Relaxed point defects in Ti2Ge3Si (C2221)

Each is one defect in a periodic cell, named by the atoms that it adds and removes. Nearby atoms may have rearranged, and its site needn't be the most stable one. Unless it was free, the lattice is the bulk crystal's, which may come from another functional.

One interstitial He atom (Ge24HeSi8Ti16), relaxed in r2SCAN with the lattice free:
49
Lattice="-4.9921 -8.6213 -0.0219 -4.9929 8.6217 -0.0224 4.9536 0.0001 -8.6804" pbc="T T T"
Ge 1.274 -5.757 -8.669
Ge -1.229 -1.459 -8.702
Ge 3.761 -1.456 -8.654
Ti 1.221 0.069 -8.673
Ti -1.292 4.325 -8.696
Ge 1.264 2.903 -8.646
Si -4.999 -0.733 -6.559
Ti -4.997 2.099 -6.557
Si -2.506 -5.019 -6.549
Ge -0.02 -3.63 -6.535
Ti -2.505 -2.191 -6.55
Si -0.015 -0.733 -6.54
Ge -2.507 0.669 -6.548
Ge 2.485 0.663 -6.527
Ti -0.016 2.1 -6.541
Si -2.506 3.566 -6.549
Ge 0.001 4.993 -6.54
Ti -2.506 6.409 -6.549
Ge -1.283 -5.72 -4.431
Ti -3.732 -4.314 -4.366
Ge -3.782 -1.461 -4.399
Ge 1.21 -1.458 -4.401
Ti -1.23 0.01 -4.368
Ti -6.234 0.071 -4.428
Ge -3.748 1.341 -4.373
Ge -1.293 2.864 -4.407
Ti -3.719 4.325 -4.401
Ge -1.285 5.73 -4.359
Ge -1.299 -2.847 -4.335
Ge 1.216 1.43 -4.347
Ge -7.544 -0.707 -2.253
Ge -4.983 -5.14 -2.209
Si -2.506 -3.626 -2.186
Ti -4.98 -2.383 -2.207
Ti 0.009 -2.123 -2.187
He -4.994 -0.658 -2.225
Ge -2.43 -0.708 -2.166
Si 0.008 0.736 -2.186
Si -4.981 1.438 -2.206
Ti -7.481 2.134 -2.233
Ti -2.484 2.136 -2.185
Ge -4.983 3.817 -2.209
Si -2.466 4.997 -2.208
Ti -6.233 -4.313 -0.051
Ge -3.676 5.775 -0.061
Ge -3.687 -2.893 -0.035
Ti -8.737 0.01 -0.049
Ge -6.219 1.342 -0.043
Ge -1.198 1.431 -0.026

One interstitial B atom (BGe36Si12Ti24), relaxed in r2SCAN with the lattice free:
73
Lattice="0.0056 -8.5421 -0.0018 -7.4405 -4.2662 0.0016 -14.8696 -17.0782 -17.4797" pbc="T T T"
Ge -21.021 -27.033 -17.457
Ti -21.087 -21.349 -17.469
Ge -18.58 -19.909 -17.456
Ti -18.63 -25.604 -17.44
Ge -18.569 -22.778 -17.435
Ti -16.101 -21.364 -17.441
Ge -16.065 -18.524 -17.413
Si -19.833 -26.345 -15.278
Ge -17.342 -24.915 -15.29
Ti -19.837 -23.498 -15.295
Ti -14.859 -23.492 -15.293
Si -17.352 -22.067 -15.287
Ge -19.843 -20.643 -15.281
Ge -14.866 -20.639 -15.278
Ti -17.351 -19.224 -15.27
Si -14.863 -17.798 -15.284
Ge -16.139 -22.77 -13.144
Ti -13.612 -21.352 -13.107
Ti -18.575 -21.347 -13.113
Ge -16.139 -19.935 -13.078
Ge -11.175 -19.933 -13.093
Ge -13.652 -18.497 -13.133
Ti -16.097 -17.081 -13.112
Ge -13.668 -15.663 -13.076
Ge -11.181 -14.225 -13.133
Ge -14.88 -22.047 -10.942
Si -12.369 -20.646 -10.947
Ti -14.87 -19.2 -10.935
Ti -9.907 -19.208 -10.935
Ge -12.388 -17.785 -10.935
Si -14.872 -16.362 -10.932
Si -9.911 -16.357 -10.939
Ti -12.39 -14.938 -10.936
Ge -9.908 -13.524 -10.937
Ge -13.554 -19.904 -8.827
Ti -13.645 -17.082 -8.751
Ti -8.695 -17.087 -8.764
Ge -11.123 -15.666 -8.79
Ge -13.635 -14.253 -8.767
Ti -11.158 -12.814 -8.759
Ge -8.649 -11.406 -8.779
Ge -11.111 -18.491 -8.724
Ge -8.638 -14.233 -8.734
Si -12.461 -13.528 -6.663
Ge -7.35 -7.853 -6.683
Ge -12.387 -16.374 -6.563
Ti -9.911 -14.96 -6.605
Si -7.433 -13.536 -6.564
Ge -9.902 -12.095 -6.565
Ti -12.392 -10.687 -6.567
Ti -7.434 -10.686 -6.57
Si -9.92 -9.269 -6.563
Ge -3.887 -9.839 -4.559
Ge -8.509 -7.244 -4.536
Ti -11.107 -17.017 -4.354
Ge -6.204 -14.206 -4.412
Ge -6.228 -11.417 -4.355
Ge -8.705 -9.967 -4.398
Ti -6.183 -8.542 -4.378
Ti -8.687 -12.891 -4.349
Ge -3.74 -7.123 -4.344
B -9.939 -14.988 -3.276
Si -7.414 -12.074 -2.181
Ti -4.894 -10.669 -2.209
Ge -7.425 -9.258 -2.175
Si -4.976 -7.798 -2.18
Ti -7.5 -6.384 -2.207
Ti -2.479 -6.389 -2.182
Ge -4.982 -4.987 -2.179
Ge -2.417 -9.077 -2.012
Si -2.558 -3.724 -2.006
Ge -6.193 -7.127 -0.032
Ge -1.192 -7.104 -0.009

One interstitial Co atom (CoGe36Si12Ti24), relaxed in r2SCAN with the lattice free:
73
Lattice="0.0215 8.576 -0.0017 7.4699 -4.269 0.0038 14.9114 -17.1105 -17.4889" pbc="T T T"
Ti 16.136 -17.099 -17.483
Ge 16.216 -14.248 -17.456
Ti 18.658 -12.813 -17.486
Ge 18.687 -18.531 -17.447
Ge 21.129 -19.819 -17.35
Ge 21.225 -14.362 -17.316
Si 19.891 -17.804 -15.285
Ge 17.411 -16.403 -15.289
Ti 14.961 -14.983 -15.254
Ti 19.886 -14.995 -15.257
Si 17.436 -13.553 -15.29
Ge 14.95 -12.16 -15.285
Ge 19.925 -12.159 -15.266
Ti 17.433 -10.698 -15.291
Si 14.944 -9.221 -15.268
Ge 18.634 -14.243 -13.119
Ti 11.206 -12.837 -13.106
Ti 16.201 -12.84 -13.103
Ge 13.666 -11.411 -13.081
Ge 16.158 -9.973 -13.144
Ti 13.713 -8.549 -13.083
Ge 11.175 -7.132 -13.089
Ge 16.172 -7.132 -13.063
Ge 13.666 -5.691 -13.139
Ge 14.925 -13.536 -10.934
Si 12.443 -12.125 -10.936
Ti 9.949 -10.689 -10.934
Ti 14.939 -10.675 -10.936
Ge 12.444 -9.261 -10.928
Si 9.952 -7.833 -10.931
Si 14.943 -7.822 -10.927
Ti 12.453 -6.397 -10.939
Ge 9.968 -4.979 -10.931
Ti 11.186 -8.553 -8.758
Ge 8.742 -7.135 -8.783
Ge 13.721 -7.13 -8.789
Ti 8.696 -4.277 -8.762
Ti 13.688 -4.262 -8.755
Ge 11.259 -2.832 -8.805
Ge 13.726 -9.968 -8.732
Ge 11.236 -5.695 -8.726
Ge 8.745 -1.419 -8.749
Ge 12.453 -7.863 -6.572
Ti 9.957 -6.43 -6.567
Si 7.462 -4.982 -6.578
Si 12.474 -5.002 -6.576
Ge 10.012 -3.614 -6.632
Ti 7.467 -2.136 -6.604
Ti 12.469 -2.145 -6.598
Si 9.928 -0.648 -6.63
Ge 7.465 0.73 -6.58
Ge 8.759 -2.843 -4.504
Ge 11.107 -1.437 -4.549
Ge 11.192 -7.146 -4.361
Ge 8.663 -5.681 -4.418
Ti 6.249 -4.269 -4.395
Ti 11.233 -4.296 -4.403
Ge 6.212 -1.428 -4.415
Ti 8.736 0.052 -4.408
Ge 6.196 1.452 -4.36
Si 7.79 -3.331 -2.387
Ge 4.658 3.423 -2.404
Ti 4.985 -2.114 -2.189
Ge 2.505 -0.731 -2.201
Ge 7.489 -0.687 -2.191
Si 4.986 0.704 -2.195
Ti 2.498 2.142 -2.222
Ti 7.492 2.142 -2.193
Si 2.488 5.041 -2.206
Co 6.302 4.294 -1.402
Ti 6.222 0.016 0.001
Ge 3.778 1.432 -0.025
Ge 1.291 5.712 -0.014

One interstitial Al atom (AlGe36Si12Ti24), relaxed in r2SCAN with the lattice free:
73
Lattice="0.0196 8.6099 -0.0086 7.5074 -4.2875 0.0156 14.9688 -17.1674 -17.4355" pbc="T T T"
Ge 21.343 -20.064 -17.378
Ti 21.244 -17.158 -17.383
Ge 21.348 -14.298 -17.42
Ge 16.254 -14.226 -17.4
Ti 18.764 -12.87 -17.43
Ge 18.731 -15.549 -17.293
Ge 18.92 -18.864 -17.167
Si 15.064 -9.303 -15.257
Si 20.058 -17.819 -15.187
Ge 17.494 -16.507 -15.222
Ti 15.033 -15.025 -15.225
Ti 20.069 -15.018 -15.217
Si 17.508 -13.578 -15.231
Ge 20.046 -12.213 -15.205
Ge 15.033 -12.143 -15.248
Ti 17.496 -10.755 -15.197
Ge 13.747 -14.309 -13.084
Ge 18.75 -14.3 -13.094
Ti 11.282 -12.874 -13.063
Ti 16.294 -12.858 -13.061
Ge 16.252 -9.98 -13.077
Ti 13.816 -8.569 -13.069
Ge 13.754 -11.449 -13.033
Ge 11.254 -7.133 -13.044
Ge 16.259 -7.124 -13.031
Ge 15.026 -13.573 -10.883
Si 12.519 -12.142 -10.9
Ti 10.02 -10.707 -10.905
Ti 15.03 -10.701 -10.897
Ge 12.525 -9.271 -10.909
Si 10.028 -7.857 -10.908
Si 15.032 -7.833 -10.888
Ti 12.537 -6.404 -10.907
Ge 10.033 -4.975 -10.909
Ge 8.816 -7.124 -8.782
Ge 13.809 -7.127 -8.755
Ge 11.311 -2.833 -8.769
Ge 13.798 -10.007 -8.718
Ti 11.259 -8.568 -8.727
Ge 11.313 -5.682 -8.725
Ti 8.77 -4.262 -8.741
Ti 13.763 -4.256 -8.733
Ge 8.816 -1.4 -8.706
Ti 10.056 -6.449 -6.595
Si 12.509 -4.975 -6.56
Si 7.465 -4.899 -6.633
Ti 7.509 -2.128 -6.57
Ti 12.526 -2.1 -6.59
Si 10.06 -0.692 -6.56
Ge 7.572 0.68 -6.621
Ge 12.501 -7.83 -6.536
Ge 10.041 -3.584 -6.545
Ge 8.579 -5.882 -4.638
Ge 6.282 1.417 -4.494
Ti 6.299 -4.231 -4.402
Ge 8.755 -2.734 -4.406
Ge 6.206 -1.36 -4.408
Ge 11.296 -1.367 -4.395
Ti 8.821 0.031 -4.381
Ti 3.8 0.052 -4.357
Ge 3.72 -2.79 -4.321
Ge 9.338 -4.739 -2.644
Al 5.29 1.231 -2.293
Si 7.436 -3.295 -2.17
Ti 5.091 -2.174 -2.153
Ge 7.494 -0.633 -2.191
Ti 2.516 2.217 -2.187
Ti 7.606 2.185 -2.225
Ge 5.073 3.743 -2.199
Si 2.539 5.032 -2.198
Si 3.721 -0.167 -1.438
Ti 1.311 0.019 -0.035
Ge 1.355 5.765 -0.044

One interstitial F atom (FGe36Si12Ti24), relaxed in r2SCAN with the lattice free:
73
Lattice="0.0253 -8.5909 -0.005 -7.4599 -4.273 0.0012 -14.8859 -17.1474 -17.4676" pbc="T T T"
Ti -18.604 -25.737 -17.466
Ge -18.614 -20.028 -17.461
Ge -21.07 -27.182 -17.434
Ge -16.082 -24.331 -17.427
Ti -21.123 -21.447 -17.428
Ge -16.091 -18.563 -17.42
Ge -18.584 -22.89 -17.35
Si -19.844 -26.445 -15.282
Ge -17.353 -25.023 -15.277
Ti -19.88 -23.598 -15.254
Ge -14.9 -20.736 -15.283
Ti -17.384 -19.3 -15.271
Si -14.898 -17.877 -15.255
Ti -14.87 -23.598 -15.244
Si -17.369 -22.151 -15.249
Ge -19.88 -20.719 -15.249
Ge -16.158 -22.872 -13.112
Ti -13.623 -21.451 -13.108
Ge -16.17 -20.013 -13.069
Ge -11.184 -20.028 -13.069
Ge -13.681 -18.583 -13.113
Ti -11.148 -17.16 -13.091
Ti -16.128 -17.146 -13.09
Ge -13.688 -15.724 -13.052
Ge -11.2 -14.291 -13.125
Ge -14.878 -22.154 -10.924
Si -12.395 -20.739 -10.926
Ti -14.894 -19.293 -10.918
Ti -9.911 -19.304 -10.919
Ge -12.409 -17.864 -10.922
Si -14.9 -16.434 -10.912
Si -9.915 -16.448 -10.921
Ti -12.412 -15 -10.915
Ge -9.924 -13.58 -10.92
Ge -13.607 -20.028 -8.781
Ti -8.68 -17.166 -8.754
Ge -11.127 -15.73 -8.781
Ge -8.651 -11.445 -8.773
Ge -11.137 -18.603 -8.736
Ti -13.663 -17.158 -8.743
Ge -13.636 -14.293 -8.716
Ge -8.645 -14.302 -8.721
Ti -11.189 -12.874 -8.747
Ge -12.384 -16.462 -6.582
Ti -9.93 -15.011 -6.571
Si -12.436 -13.586 -6.576
Si -7.415 -13.611 -6.578
Ge -9.915 -12.167 -6.579
Ti -12.41 -10.735 -6.564
Ti -7.456 -10.742 -6.558
Si -9.974 -9.298 -6.608
Ge -7.437 -7.867 -6.573
Ti -8.682 -12.992 -4.453
Ge -8.749 -9.791 -4.49
Ge -11.159 -11.483 -4.367
Ge -6.172 -11.458 -4.421
Ge -3.773 -10.008 -4.431
Ti -11.17 -8.592 -4.387
Ti -6.199 -8.618 -4.367
Ge -8.737 -7.164 -4.359
Ge -6.204 -5.764 -4.404
F -8.478 -11.701 -2.746
Si -6.97 -12.465 -2.288
Ti -4.97 -10.754 -2.191
Ge -2.551 -9.553 -2.17
Ge -7.406 -9.167 -2.151
Si -4.929 -7.867 -2.186
Ti -7.475 -6.427 -2.185
Ge -4.87 -5.12 -2.163
Si -2.508 -3.547 -2.172
Ti -2.566 -6.317 -2.093
Ge -6.185 -7.18 -0.023
Ti -1.272 -4.341 -0.003
